Relaxed crystal structures

Pb2O(OH)I (C2/m), relaxed in r2SCAN+rVV10:
{"group": "C2/m", "cell": {"a": 15.592, "b": 4.112, "c": 9.867, "beta": 109.08}, "sites": [["Pb", "4i", 0.1657, 0, 0.0479], ["Pb", "4i", 0.176, 0, 0.6501], ["O", "4i", 0.2429, 0, 0.3289], ["O", "4i", 0.2482, 0, 0.8898], ["H", "4i", 0.1839, 0, 0.3429], ["I", "4i", 0.0115, 0, 0.2737]]}

Pb(OH)I (Pnma), relaxed in r2SCAN+rVV10:
{"group": "Pnma", "cell": {"a": 7.817, "b": 4.197, "c": 10.41}, "sites": [["Pb", "4c", 0.1836, 0.25, 0.0794], ["O", "4c", 0.8842, 0.25, 0.036], ["H", "4c", 0.8128, 0.25, 0.112], ["I", "4c", 0.4524, 0.25, 0.8196]]}

Pb(OH)I (P3m1), relaxed in r2SCAN+rVV10:
{"group": "P3m1", "cell": {"a": 4.264, "c": 5.425}, "sites": [["Pb", "1a", 0, 0, 0], ["O", "1b", "1/3", "2/3", 0.1016], ["H", "1b", "1/3", "2/3", 0.2805], ["I", "1c", "2/3", "1/3", 0.5849]]}

Pb(OH)2 (Aea2), relaxed in r2SCAN+rVV10:
{"group": "Aea2", "cell": {"a": 5.718, "b": 5.717, "c": 8.448}, "sites": [["Pb", "4a", 0, 0, 0], ["O", "8b", 0.23, 0.269, 0.141], ["H", "8b", 0.3383, 0.161, 0.1902]]}

Pb(OH)2 (Cmc21), relaxed in r2SCAN+rVV10:
{"group": "Cmc2_1", "cell": {"a": 5.035, "b": 8.109, "c": 5.745}, "sites": [["Pb", "4a", 0, 0.2255, 0], ["O", "4a", 0, -0.0141, 0.1919], ["H", "4a", 0, -0.0913, 0.0631], ["O", "4a", 0, 0.3104, 0.4329], ["H", "4a", 0, 0.429, 0.4143]]}

Sr(OH)2 (Cmc21), relaxed in r2SCAN+rVV10:
{"group": "Cmc2_1", "cell": {"a": 4.717, "b": 6.696, "c": 7.426}, "sites": [["Sr", "4a", 0, 0.3295, 0], ["O", "4a", 0, -0.0384, 0.0675], ["H", "4a", 0, -0.0357, 0.1973], ["O", "4a", 0, 0.3459, 0.3286], ["H", "4a", 0, 0.2375, 0.4158]]}

Pb(OH)2 (Pnnm), relaxed in r2SCAN+rVV10:
{"group": "Pnnm", "cell": {"a": 5.715, "b": 6.092, "c": 3.796}, "sites": [["Pb", "2a", 0, 0, 0], ["O", "4g", 0.3603, 0.244, 0], ["H", "4g", 0.4993, 0.8445, 0]]}

Pb(OH)2 (Fdd2), relaxed in PBE:
{"group": "Fdd2", "cell": {"a": 9.525, "b": 12.337, "c": 4.734}, "sites": [["Pb", "8a", 0, 0, 0], ["O", "16b", 0.1848, 0.0506, 0.2862], ["H", "16b", 0.2022, 0.0136, 0.4669]]}

Pb(OH)2 (Cmc21), relaxed in r2SCAN+rVV10:
{"group": "Cmc2_1", "cell": {"a": 4.84, "b": 6.913, "c": 7.246}, "sites": [["Pb", "4a", 0, 0.3249, 0], ["O", "4a", 0, -0.0497, 0.0563], ["H", "4a", 0, -0.0657, 0.1889], ["O", "4a", 0, 0.3633, 0.3111], ["H", "4a", 0, 0.243, 0.3812]]}
